Relaxed structures: Pnma Sb2Se3(100) on I-4 Hg2GeSe4(001)

3 cells of Sb2Se3(100) on 4 of Hg2GeSe4(001), with [010] along [010]; the film is strained by −1.6% and −4.3% in the plane and +3.2% along its normal. The learned potential PET-MAD placed the film on the substrate, for up to three pairs of terminations. DFT then relaxed up to 6 Å on each side of the interface, with the rest of the substrate held and the rest of the film rigid, and the same atoms of each slab alone.

The interface (16 Ge, 32 Hg, 48 Sb and 136 Se atoms), relaxed in r2SCAN+rVV10:
232
Lattice="0 11.4556 0 -11.4556 0 0 0 0 60.48" pbc="T T F"
Hg -2.869 0 6.856
Hg -2.869 5.728 6.856
Se -10.265 1.366 6.981
Se -6.923 4.375 6.976
Se -10.265 7.094 6.981
Se -6.923 10.102 6.976
Se -4.727 1.613 7.105
Se -1.006 4.122 7.108
Se -4.727 7.341 7.105
Se -1.006 9.849 7.108
Hg -8.589 2.868 8.339
Hg -8.589 8.595 8.339
Ge -11.277 0.021 8.544
Ge -11.277 5.749 8.544
Ge -5.908 5.713 8.542
Ge -5.908 11.441 8.542
Hg -2.868 2.866 8.847
Hg -2.868 8.594 8.847
Se -1.426 1.017 10.062
Se -7.272 1.161 10.065
Se -9.914 4.573 10.063
Se -4.305 4.714 10.061
Se -1.426 6.745 10.062
Se -7.272 6.888 10.065
Se -9.914 10.3 10.063
Se -4.305 10.442 10.061
Hg -5.728 2.864 11.397
Hg 0 2.864 11.397
Hg -5.728 8.592 11.397
Hg 0 8.592 11.397
Se -9.679 1.368 12.736
Se -3.952 1.368 12.736
Se -7.504 4.359 12.736
Se -1.776 4.359 12.736
Se -9.679 7.096 12.736
Se -3.952 7.096 12.736
Se -7.504 10.087 12.736
Se -1.776 10.087 12.736
Hg -5.728 0 14.229
Hg 0 0 14.229
Ge -8.592 2.864 14.229
Ge -2.864 2.864 14.229
Hg -5.728 5.728 14.229
Hg 0 5.728 14.229
Ge -8.592 8.592 14.229
Ge -2.864 8.592 14.229
Se -7.096 1.776 15.723
Se -1.368 1.776 15.723
Se -10.087 3.952 15.723
Se -4.359 3.952 15.723
Se -7.096 7.504 15.723
Se -1.368 7.504 15.723
Se -10.087 9.679 15.723
Se -4.359 9.679 15.723
Hg -8.592 0 17.062
Hg -2.864 0 17.062
Hg -8.592 5.728 17.062
Hg -2.864 5.728 17.062
Se -10.368 1.496 18.401
Se -4.64 1.496 18.401
Se -6.815 4.232 18.401
Se -1.088 4.232 18.401
Se -10.368 7.223 18.401
Se -4.64 7.223 18.401
Se -6.815 9.96 18.401
Se -1.088 9.96 18.401
Ge -5.728 0 19.895
Ge 0 0 19.895
Hg -8.592 2.864 19.895
Hg -2.864 2.864 19.895
Ge -5.728 5.728 19.895
Ge 0 5.728 19.895
Hg -8.592 8.592 19.895
Hg -2.864 8.592 19.895
Se -7.223 1.088 21.389
Se -1.496 1.088 21.389
Se -9.96 4.64 21.389
Se -4.232 4.64 21.389
Se -7.223 6.815 21.389
Se -1.496 6.815 21.389
Se -9.96 10.368 21.389
Se -4.232 10.368 21.389
Hg -5.704 2.842 22.723
Hg -0.006 2.871 22.695
Hg -5.725 8.587 22.73
Hg -0.005 8.597 22.699
Se -9.801 1.27 24.046
Se -7.523 4.385 24.003
Se -3.898 7.154 24.031
Se -7.496 10.151 24.033
Se -3.896 1.433 24.067
Se -1.778 4.292 24.062
Se -9.75 7.094 24.13
Se -1.76 10.029 24.082
Ge -8.645 2.81 25.385
Hg -5.533 5.603 25.415
Ge -8.629 8.666 25.488
Hg -5.488 11.292 25.468
Hg -0.302 5.84 25.576
Hg -0.283 0.109 25.651
Ge -2.842 2.871 25.691
Ge -2.806 8.559 25.664
Se -6.994 1.858 26.81
Se -7.035 7.604 26.938
Se -10.173 3.822 26.973
Se -4.174 4.173 27.098
Se -10.139 9.683 27.093
Se -4.181 9.765 27.107
Se -1.538 1.71 27.247
Se -1.475 7.43 27.225
Hg -8.57 5.69 27.33
Hg -8.511 0.055 27.697
Se -5.805 2.588 29.725
Se -5.779 6.348 29.67
Se -5.958 10.265 29.672
Sb -4.104 8.327 30.44
Se -8.979 0.682 30.535
Sb -4.077 0.656 30.514
Se -8.86 4.507 30.513
Sb -3.999 4.487 30.535
Se -8.901 8.292 30.533
Se -2.076 2.555 31.743
Se -2.126 6.443 31.682
Se -2.05 10.207 31.741
Sb -7.519 2.588 31.764
Sb -7.558 6.413 31.799
Sb -7.588 10.212 31.792
Sb -11.3 4.488 32.744
Sb -11.366 0.668 32.796
Sb -11.294 8.316 32.752
Se -5.154 8.348 32.819
Se -5.107 0.655 32.895
Se -5.12 4.476 32.894
Se -9.865 2.597 33.909
Se -9.806 6.387 33.888
Se -9.863 10.213 33.927
Sb -3.223 6.418 34.048
Sb -3.251 2.582 34.072
Sb -3.198 10.205 34.074
Se -1.386 4.521 34.897
Se -1.349 8.286 34.935
Se -1.384 0.669 34.975
Se -7.064 2.582 35.868
Se -7.064 6.4 35.868
Se -7.064 10.219 35.868
Sb -8.886 0.688 36.697
Sb -8.886 4.506 36.697
Sb -8.886 8.325 36.697
Se -4.124 0.68 36.87
Se -4.124 4.498 36.87
Se -4.124 8.317 36.87
Se -10.835 2.579 37.861
Se -10.835 6.398 37.861
Se -10.835 10.216 37.861
Sb -5.537 2.589 38.086
Sb -5.537 6.408 38.086
Sb -5.537 10.226 38.086
Sb -1.671 0.684 38.854
Sb -1.671 4.503 38.854
Sb -1.671 8.321 38.854
Se -7.807 0.688 39.079
Se -7.807 4.506 39.079
Se -7.807 8.325 39.079
Se -3.068 2.593 40.081
Se -3.068 6.411 40.081
Se -3.068 10.23 40.081
Sb -9.769 2.587 40.253
Sb -9.769 6.406 40.253
Sb -9.769 10.225 40.253
Se -0.133 0.691 41.071
Se -0.133 4.51 41.071
Se -0.133 8.328 41.071
Se -5.862 2.606 42.054
Se -5.862 6.425 42.054
Se -5.862 10.243 42.054
Sb -4.042 0.681 42.886
Sb -4.042 4.5 42.886
Sb -4.042 8.318 42.886
Se -8.802 0.68 43.056
Se -8.802 4.499 43.056
Se -8.802 8.317 43.056
Se -2.084 2.598 44.051
Se -2.084 6.416 44.051
Se -2.084 10.235 44.051
Sb -7.39 2.594 44.27
Sb -7.39 6.412 44.27
Sb -7.39 10.231 44.27
Sb -11.255 0.683 45.049
Sb -11.255 4.502 45.049
Sb -11.255 8.32 45.049
Se -5.113 0.668 45.272
Se -5.113 4.487 45.272
Se -5.113 8.306 45.272
Se -9.854 2.591 46.27
Se -9.854 6.41 46.27
Se -9.854 10.228 46.27
Sb -3.151 2.589 46.439
Sb -3.151 6.408 46.439
Sb -3.151 10.226 46.439
Se -1.333 0.672 47.268
Se -1.333 4.49 47.268
Se -1.333 8.309 47.268
Se -7.064 2.582 48.245
Se -7.064 6.4 48.245
Se -7.064 10.219 48.245
Sb -8.919 0.673 49.116
Sb -8.919 4.491 49.116
Sb -8.919 8.31 49.116
Se -4.058 0.67 49.323
Se -4.058 4.488 49.323
Se -4.058 8.307 49.323
Se -10.852 2.579 50.279
Se -10.852 6.397 50.279
Se -10.852 10.216 50.279
Sb -5.59 2.58 50.451
Sb -5.59 6.398 50.451
Sb -5.59 10.217 50.451
Se -7.758 0.668 51.437
Se -7.758 4.487 51.437
Se -7.758 8.305 51.437
Sb -1.896 0.675 51.483
Sb -1.896 4.494 51.483
Sb -1.896 8.312 51.483
Sb -9.839 2.584 52.654
Se -3.206 2.582 52.748
Sb -9.839 6.403 52.654
Se -3.206 6.401 52.748
Sb -9.839 10.221 52.654
Se -3.206 10.219 52.748
Se -0.09 0.673 53.597
Se -0.09 4.492 53.597
Se -0.09 8.31 53.597

The strained slab of Pnma Sb2Se3(100) alone (48 Sb and 72 Se atoms), relaxed in r2SCAN+rVV10:
120
Lattice="0 11.4556 0 -11.4556 0 0 0 0 38.4" pbc="T T F"
Se -5.865 2.588 7.215
Se -5.865 6.406 7.213
Se -5.864 10.224 7.214
Se -8.967 8.316 8.05
Se -8.967 0.678 8.052
Sb -4.166 0.678 8.138
Se -8.968 4.497 8.051
Sb -4.166 4.497 8.137
Sb -4.165 8.315 8.137
Sb -7.681 2.588 9.323
Sb -7.68 6.407 9.322
Sb -7.68 10.224 9.323
Se -2.086 2.586 9.356
Se -2.084 6.404 9.356
Se -2.086 10.223 9.355
Sb -11.359 0.677 10.348
Sb -11.358 4.496 10.347
Sb -11.358 8.314 10.347
Se -5.154 0.677 10.514
Se -5.154 4.496 10.513
Se -5.153 8.313 10.513
Se -9.829 2.586 11.464
Se -9.829 6.404 11.462
Se -9.829 10.223 11.463
Sb -3.225 2.585 11.686
Sb -3.223 6.403 11.685
Sb -3.225 10.221 11.685
Se -1.361 0.677 12.55
Se -1.36 4.495 12.55
Se -1.36 8.314 12.549
Se -7.084 2.584 13.481
Se -7.084 6.403 13.481
Se -7.084 10.221 13.481
Sb -8.905 0.69 14.31
Sb -8.905 4.509 14.31
Sb -8.905 8.327 14.31
Se -4.144 0.682 14.483
Se -4.144 4.501 14.483
Se -4.144 8.319 14.483
Se -10.855 2.582 15.474
Se -10.855 6.4 15.474
Se -10.855 10.219 15.474
Sb -5.556 2.592 15.699
Sb -5.556 6.41 15.699
Sb -5.556 10.229 15.699
Sb -1.691 0.686 16.467
Sb -1.691 4.505 16.467
Sb -1.691 8.323 16.467
Se -7.827 0.69 16.692
Se -7.827 4.509 16.692
Se -7.827 8.327 16.692
Se -3.088 2.595 17.694
Se -3.088 6.414 17.694
Se -3.088 10.232 17.694
Sb -9.789 2.59 17.866
Sb -9.789 6.409 17.866
Sb -9.789 10.227 17.866
Se -0.153 0.694 18.684
Se -0.153 4.512 18.684
Se -0.153 8.331 18.684
Se -5.881 2.608 19.667
Se -5.881 6.427 19.667
Se -5.881 10.245 19.667
Sb -4.062 0.684 20.499
Sb -4.062 4.502 20.499
Sb -4.062 8.321 20.499
Se -8.822 0.683 20.669
Se -8.822 4.501 20.669
Se -8.822 8.32 20.669
Se -2.104 2.6 21.664
Se -2.104 6.419 21.664
Se -2.104 10.237 21.664
Sb -7.41 2.596 21.883
Sb -7.41 6.415 21.883
Sb -7.41 10.233 21.883
Sb -11.275 0.686 22.662
Sb -11.275 4.504 22.662
Sb -11.275 8.323 22.662
Se -5.133 0.671 22.885
Se -5.133 4.489 22.885
Se -5.133 8.308 22.885
Se -9.873 2.594 23.883
Se -9.873 6.412 23.883
Se -9.873 10.231 23.883
Sb -3.17 2.592 24.052
Sb -3.17 6.41 24.052
Sb -3.17 10.229 24.052
Se -1.353 0.674 24.881
Se -1.353 4.493 24.881
Se -1.353 8.312 24.881
Se -7.084 2.584 25.858
Se -7.084 6.403 25.858
Se -7.084 10.221 25.858
Sb -8.938 0.675 26.729
Sb -8.938 4.494 26.729
Sb -8.938 8.312 26.729
Se -4.078 0.672 26.936
Se -4.078 4.491 26.936
Se -4.078 8.309 26.936
Se -10.872 2.581 27.892
Se -10.872 6.4 27.892
Se -10.872 10.218 27.892
Sb -5.61 2.583 28.064
Sb -5.61 6.401 28.064
Sb -5.61 10.22 28.064
Se -7.778 0.671 29.05
Se -7.778 4.489 29.05
Se -7.778 8.308 29.05
Sb -1.916 0.678 29.096
Sb -1.916 4.496 29.096
Sb -1.916 8.315 29.096
Sb -9.859 2.587 30.267
Sb -9.859 6.405 30.267
Sb -9.859 10.224 30.267
Se -3.226 2.585 30.361
Se -3.226 6.403 30.361
Se -3.226 10.222 30.361
Se -0.11 0.676 31.21
Se -0.11 4.494 31.21
Se -0.11 8.313 31.21
